Relaxed structures: amorphous Ge30Ga8Se44S18

A learned potential made each cell by melting and quenching, and set its density. DFT then relaxed only the atoms.

A cell of the glass (Ga6Ge24S14Se35), relaxed in r2SCAN-D3:
79
Lattice="13.0157 0 0 0 13.0157 0 0 0 13.0157" pbc="T T T"
Ge 4.098 3.404 0.226
Ga 3.797 7.104 0.378
Se 9.894 11.178 0.401
Se 0.738 11.166 0.471
Se 6.133 2.099 0.57
Ge 1.261 8.853 0.787
S 10.445 4.814 1.028
Ge 7.362 5.45 1.023
Ge 0.666 3.028 1.094
S 2.648 1.973 1.177
Se 7.606 7.874 1.357
Se 4.575 5.267 1.662
Ge 11.795 10.534 1.691
Se 3.426 9.008 1.842
Se 12.275 8.193 1.891
S 12.182 1.623 1.953
Se 0.832 5.071 2.317
Ge 10.546 3.058 2.453
Se 8.78 1.572 2.668
Ge 6.975 3.206 2.867
Se 7.568 11.486 3.076
Se 11.488 11.457 3.933
Se 5.051 1.516 4.008
Se 9.895 8.163 4.18
S 10.759 4.114 4.394
Ge 12.982 4.286 4.393
Ga 9.252 10.55 4.456
Ge 6.18 12.51 4.683
Se 1.096 2.373 5.02
Se 4.39 11.069 4.998
Se 6.279 7.502 5.075
Ge 12.323 8.982 5.054
S 3.469 5.17 5.308
S 12.958 6.008 5.843
Se 2.377 8.769 5.874
S 6.952 3.872 6.033
Se 10.354 0.617 6.08
Ge 8.473 7.806 6.059
Ge 5.648 2.061 6.312
Ga 5.757 9.633 6.278
Ga 5.375 5.611 6.423
Ge 2.05 6.439 6.392
Ga 12.528 1.437 6.57
S 6.959 0.277 6.655
Se 8.214 10.158 6.719
Se 0.917 12.443 6.95
Se 9.346 6.318 7.529
Se 11.649 9.148 7.482
Se 3.693 2.194 7.616
Ge 9.924 1.855 8.118
Ge 2.835 8.821 8.211
S 12.013 2.674 8.376
Ge 12.814 10.946 8.389
Ge 3.218 12.393 8.436
Ge 7.648 4.648 8.473
Se 5.088 9.453 8.543
S 5.648 5.784 8.589
Se 2.17 6.614 8.747
S 1.737 10.304 9.499
Se 6.654 1.635 9.917
Ga 4.285 2.09 10.015
Se 11.43 12.133 9.966
Se 10.998 5.496 10.375
Se 8.634 8.976 10.575
Se 2.872 0.306 10.665
Se 3.717 4.177 11.106
S 12.027 8.712 11.15
Ge 10.599 10.338 11.281
Se 5.034 8.008 11.512
Se 7.372 5.219 11.601
Ge 7.551 2.877 11.667
S 9.638 2.079 11.786
S 0.114 3.24 11.976
Ge 10.349 7.259 11.964
Ge 10.978 3.889 12.059
Se 1.685 7.1 12.285
Ge 7.025 9.027 12.405
Ge 3.985 10.287 12.375
Se 6.237 11.205 12.72

A cell of the glass (Ga6Ge23S14Se34), relaxed in r2SCAN-D3:
77
Lattice="12.9044 0 0 0 12.9044 0 0 0 12.9044" pbc="T T T"
Se 11.427 5.244 0.08
Se 0.859 7.981 0.212
Ge 11.344 7.659 0.264
Se 2.591 4.34 0.622
Ga 4.3 6.124 0.634
Ge 9.157 10.071 0.658
Se 6.992 8.74 0.907
Se 6.255 4.811 1.024
Ge 0.649 5.766 0.954
Ge 8.242 6.722 1.593
Se 0.309 2.281 2.002
Se 1.827 11.408 2.139
Se 10.456 8.518 2.273
Se 4.029 1.494 2.404
Se 3.835 7.522 2.527
S 11.119 12.593 2.725
Ge 0.349 0.044 3.032
Ge 2.556 3.359 3.068
S 9.736 3.669 3.171
Se 0.378 5.696 3.327
Ge 6.178 2.541 3.514
Ge 11.918 3.706 3.546
Se 8.092 11.723 3.48
Ga 3.312 12.447 3.726
S 7.298 6.655 3.865
Ge 5.005 6.411 4.196
S 4.576 4.213 4.336
Ga 8.885 5.113 4.746
Se 4.777 10.931 4.75
Ge 10.149 11.982 4.657
Se 1.401 0.291 5.183
Ge 6.633 12.258 5.277
Ge 1.65 2.835 5.47
S 12.319 3.121 5.638
Se 10.605 6.622 5.554
Se 11.127 10.193 5.745
Se 5.97 1.543 5.754
Ge 8.997 8.835 5.865
Se 9.938 1.024 5.987
Se 2.231 9.089 5.963
Se 1.57 5.563 6.216
Ge 3.468 7.081 6.165
S 7.982 4.46 6.69
Se 7.518 11.232 7.26
Se 2.622 2.352 7.617
Ge 9.461 5.903 7.553
Ge 9.141 12.869 7.914
Ge 2.539 4.614 8.219
Ge 2.461 9.875 8.234
Se 4.349 6.287 8.294
Se 8.757 8 8.285
S 1.763 11.927 8.47
S 4.663 9.556 8.565
S 10.942 4.734 8.779
Se 5.265 0.193 8.987
Se 8.107 1.735 9.119
S 10.54 11.589 9.055
Se 1.064 8.558 9.545
Ge 9.806 3.165 9.902
Ga 2.699 7.023 10.185
Ge 5.18 11.038 10.171
S 5.194 3.71 10.333
Se 1.551 4.915 10.307
Ga 11.5 12.784 10.611
Ge 4.659 1.559 10.816
S 7.223 10.516 10.811
Ga 1.975 12.137 10.772
Se 11.53 2.141 11.145
Se 2.36 1.591 11.151
S 8.625 4.479 11.342
Ge 7.24 8.195 11.303
Se 10.084 8.696 11.506
Se 4.306 7.673 11.784
S 3.736 11.122 11.813
Ge 6.713 3.539 11.937
Se 12.898 11.59 12.015
Se 6.325 1.294 12.545

A cell of the glass (Ga6Ge23S14Se34), relaxed in r2SCAN-D3:
77
Lattice="12.9044 0 0 0 12.9044 0 0 0 12.9044" pbc="T T T"
Ge 8.089 8.49 0.239
Ga 0.777 8.513 0.446
S 12.158 3.666 0.53
Ge 2.445 0.942 0.597
Se 5.735 9.15 0.566
Se 2.594 7.098 0.727
S 11.539 7.517 0.749
Ge 10.067 3.112 0.756
Ge 5.176 3.559 1.261
S 8.779 4.794 1.392
Se 3.797 12.03 1.379
Se 2.922 3.067 1.648
Se 0.459 0.351 1.696
S 5.563 5.676 1.797
Se 6.518 1.73 1.961
Ge 10.889 9.557 1.976
Ge 1.238 5.733 2.184
S 0.732 10.024 2.169
Ga 12.568 2.471 2.452
Se 8.554 8.033 2.535
Se 10.1 2.012 2.966
Ga 6.598 9.381 2.992
S 7.212 11.496 3.285
Ge 9.411 4.344 3.447
Ge 5.672 5.806 4.016
Se 11.202 5.785 4.026
Ge 0.918 8.974 4.108
Se 0.9 3.059 4.422
Se 1.741 6.824 4.374
Se 5.259 8.123 4.461
Se 4.568 1.173 4.606
Se 7.71 4.843 4.995
Se 11.599 9.133 5.05
S 4.205 4.647 5.101
Ge 6.276 12.512 5.052
S 11.976 0.012 5.433
Se 2.038 10.523 5.51
Ge 12.355 4.447 5.611
Se 8.082 0.959 5.772
Ge 5.706 2.894 5.996
Ge 12.713 10.928 6.193
S 10.631 3.102 6.415
Se 5.488 11.155 6.801
Se 9.225 10.603 6.878
Ge 7.028 9.176 6.994
Ge 11.772 1.283 7.219
Se 0.476 5.599 7.365
Se 4.092 7.723 7.794
Ge 8.085 12.602 7.903
S 0.748 1.953 8.19
Se 4.13 3.644 8.433
Se 7.376 5.68 8.352
S 12.684 10.8 8.351
Ge 9.438 3.045 8.715
S 10.309 0.697 8.782
Ge 5.069 5.786 8.889
Ge 0.168 3.959 9.089
Ge 10.468 10.511 9.074
Se 10.604 7.857 9.364
Se 6.999 9.499 9.641
Ga 8.271 7.414 9.75
Ge 4.762 8.614 9.885
S 11.041 4.088 9.967
Ga 3.293 3.142 10.648
Se 3.555 10.475 10.673
Se 1.5 4.714 10.894
Se 4.635 6.589 11.084
Se 2.638 0.905 11.155
Se 6.697 12.524 11.342
Se 0.34 9.759 11.41
Ga 11.183 8.641 11.61
Se 5.666 3.527 11.813
Se 8.162 6.541 11.933
S 9.165 1.954 11.971
Ge 4.985 11.252 12.419
Se 9.491 10.244 12.461
Ge 7.034 1.585 12.571

A cell of the glass (Ga6Ge24S14Se35), relaxed in r2SCAN-D3:
79
Lattice="13.0157 0 0 0 13.0157 0 0 0 13.0157" pbc="T T T"
Se 5.775 10.589 0.03
Se 1.681 1.006 0.642
Ga 10.319 9.11 0.916
Ge 3.817 9.591 0.896
S 0.932 5.482 0.965
Se 10.884 1.602 1.055
Ge 0.721 10.933 1.133
Se 9.139 11.267 1.098
Se 4.485 7.266 1.207
Se 8.408 7.769 1.273
Ge 3.922 1.358 1.354
Ge 1.685 7.552 1.734
Ge 7.269 9.757 1.68
S 10.538 5.293 1.846
Se 7.548 2.425 1.952
Se 3.941 3.698 1.989
S 12.282 8.878 2.18
Ga 0.01 1.328 2.309
Ga 9.783 3.3 2.536
S 5.149 0.037 2.617
Ge 12.579 5.156 2.654
Se 2.634 10.595 2.671
Ge 10.088 12.991 2.761
Ge 5.993 3.729 3.255
Ge 5.24 7.383 3.472
Se 12.313 12.361 3.465
Se 6.989 5.819 3.783
Se 6.149 9.598 3.806
Se 0.044 3.146 3.892
Ge 8.067 1.069 4.181
Se 3.089 6.893 4.379
Ge 12.131 8.562 4.425
Ga 4.566 0.641 4.703
Ge 2.598 3.2 4.741
Se 12.894 6.335 4.731
S 2.344 0.93 4.767
Se 9.635 2.817 4.83
Se 9.785 8.681 4.757
Se 5.602 2.774 5.335
Se 0.415 10.111 5.665
Se 5.706 12.369 6.335
Se 4.144 9.322 6.639
Ge 3.268 7.12 6.767
S 9.914 11.617 6.804
Ge 9.664 9.41 6.998
Se 7.484 8.587 7.372
Se 11.676 1.509 7.612
Se 1.674 3.482 7.596
Se 4.9 5.616 7.557
Ga 0.683 9.042 7.753
Se 9.053 4.439 7.933
S 1.401 6.927 7.928
Ge 1.676 12.665 8.115
Ge 4.256 12.998 8.071
Se 11.24 8.348 8.507
Ge 3.646 3.963 8.713
Ge 10.441 12.732 8.679
S 5.166 2.195 8.833
Ge 4.138 9.84 8.954
Ge 10.21 2.857 9.109
S 1.905 10.381 9.247
Ga 0.346 2.302 9.35
Ge 7.245 5.029 9.556
S 5.19 11.645 9.641
Ge 7.34 8.52 9.74
Se 8.809 1.009 9.782
S 1.596 0.68 10.175
S 5.125 8.286 10.221
Se 11.864 11.694 10.262
Ge 10.584 9.731 10.444
S 8.453 10.389 10.432
Se 11.852 3.575 10.66
Se 8.384 6.794 10.841
Ge 5.269 2.727 11.125
Se 3.519 4.346 11.052
Se 7.444 3.476 11.499
S 11.492 8.576 12.055
Se 5.004 0.758 12.33
Se 1.962 9.061 12.54

A cell of the glass (Ga6Ge23S14Se34), relaxed in r2SCAN-D3:
77
Lattice="12.9044 0 0 0 12.9044 0 0 0 12.9044" pbc="T T T"
Se 3.192 0.523 0.004
S 4.532 4.728 0.425
Ge 5.423 10.797 0.426
Ga 5.622 6.834 0.537
Se 9.776 6.858 0.488
Se 4.076 8.646 0.708
Se 12.137 0.818 0.768
Ge 7.362 1.373 0.808
Se 7.786 3.692 1.211
S 8.929 12.783 1.158
Se 0.679 7.582 1.346
Ge 0.11 9.894 1.253
Ge 1.383 0.35 1.539
S 11.847 4.329 2.044
Ge 11.523 6.569 1.966
Ge 8.802 8.282 2.323
Se 1.908 11.079 2.366
Se 5.668 1.179 2.573
Se 11.147 10.482 2.553
Se 6.581 6.777 2.732
S 6.316 10.395 2.675
Ge 0.791 3.89 3.236
Se 2.62 5.429 3.293
Ge 4.841 8.622 3.251
Se 1.576 1.671 3.527
Ge 6.746 3.182 3.507
S 10.495 7.124 3.937
Ga 6.359 12.186 4.082
Ga 11.534 9.1 4.512
Se 8.628 12.41 4.681
Se 8.624 3.94 4.76
Se 1.052 8.565 4.869
S 5.169 3.635 5.077
Ge 1.639 6.22 5.315
Se 12.789 4.55 5.418
Se 7.359 8.618 5.615
S 4.788 12.653 5.65
Ge 2.103 10.716 5.915
Ge 8.596 10.542 6.064
Ge 6.93 3.827 6.444
Se 10.85 10.112 6.56
Se 2.326 1.892 6.939
Se 10.068 5.002 6.964
Se 3.133 5.934 7.089
Se 3.897 9.38 7.159
Ga 0.338 3.002 7.445
Se 11.333 1.515 7.505
Ge 5.103 11.444 7.483
Se 7.514 1.926 7.729
S 6.587 5.541 7.864
S 0.878 11.267 7.947
Ge 9.644 2.962 8.172
Ge 6.9 8.467 8.158
Se 7.415 11.133 8.193
Ga 2.102 0.201 8.548
Se 0.294 8.12 8.596
Ge 8.702 5.767 8.724
Ge 1.57 6.231 8.896
Se 9.174 7.978 9.107
Se 0.09 4.476 9.286
Ge 2.093 9.678 9.285
Se 4.266 12.477 9.417
S 9.28 4.096 10.136
S 0.632 0.905 10.254
S 3.614 3.1 10.261
Se 10.137 12.398 10.409
S 2.987 6.711 10.615
Se 6.735 0.925 11.524
Ge 2.091 2.034 11.519
Se 6.971 6.592 11.548
Ge 3.058 4.776 11.643
Ga 12.153 12.383 11.716
Ge 6.481 4.212 11.784
Se 7.409 9.913 12.048
S 0.032 10.291 11.972
Ge 8.391 12.058 11.958
Se 1.106 3.874 12.637

A cell of the glass (Ga6Ge23S14Se34), relaxed in r2SCAN-D3:
77
Lattice="12.9044 0 0 0 12.9044 0 0 0 12.9044" pbc="T T T"
Ge 1.602 1.979 0.159
Se 8.401 6.325 0.22
Ge 5.544 9.88 0.169
Se 11.158 9.12 0.276
Ga 6.095 6.468 0.844
S 2.166 12.868 0.837
Se 11.438 5.142 1.33
Ge 3.406 9.57 1.317
Se 7.532 9.979 1.41
S 2.808 7.453 1.616
Ga 9.812 3.446 1.799
S 2.024 3.156 1.967
Ge 2.872 1.136 2.769
Se 7.569 4.133 2.928
Se 5.683 7.204 3.098
Se 0.064 9.31 3.14
S 3.523 10.799 3.151
Se 10.568 1.786 3.353
Se 9.843 7.275 3.557
Ge 1.661 7.59 3.594
Se 0.488 0.135 3.697
S 6.227 1.105 3.881
Ge 7.719 6.339 3.925
Ge 1.464 10.899 4.073
Se 0.562 5.654 4.151
Se 8.568 11.176 4.615
Ge 6.911 2.984 4.945
S 2.916 7.945 5.364
Ge 7.196 12.887 5.513
Ga 10.611 2.41 5.611
Ga 10.158 6.466 5.802
Ge 0.791 0.263 6.084
Se 5.118 4.015 6.164
Se 7.922 5.747 6.214
Ge 2.006 5.925 6.176
Se 2.665 1.765 6.33
S 11.304 4.517 6.44
Se 1.561 10.926 6.427
S 8.246 1.902 6.452
Ge 8.843 9.921 6.643
Se 5.29 11.767 6.615
Se 10.907 8.631 6.813
Se 11.668 0.853 7.114
Se 6.949 8.717 7.24
Ge 3.984 0.517 7.832
S 8.851 11.744 7.993
Se 0.541 6.939 8.243
Ge 5.631 3.896 8.547
Ga 12.294 4.846 8.589
Ge 6.529 10.545 8.834
S 0.765 3.12 8.914
Se 5.637 1.599 9.126
Se 3.833 5.374 9.141
S 3.986 9.275 9.187
S 2.461 12.475 9.232
Ge 11.454 8.086 9.354
Se 7.702 4.517 9.553
Se 12.219 10.572 9.617
Ga 9.864 10.919 9.816
Ge 2.199 4.018 10.308
Se 10.694 5.054 10.372
Se 8.479 8.983 10.419
Ge 3.492 10.977 10.529
Ge 3.351 7.682 10.878
Se 3.245 2.242 11.392
Se 5.338 11.836 11.744
Se 1.262 5.442 11.949
S 5.535 7.952 11.938
Se 9.597 12.195 11.853
Ge 7.458 4.435 12.046
Se 2.047 9.85 12.135
Ge 12.073 4.304 12.154
Ge 12.104 11.234 12.188
Se 12.276 1.933 12.26
Ge 9.084 9.922 12.519
Se 8.699 2.535 12.745
S 5.364 4.549 12.794
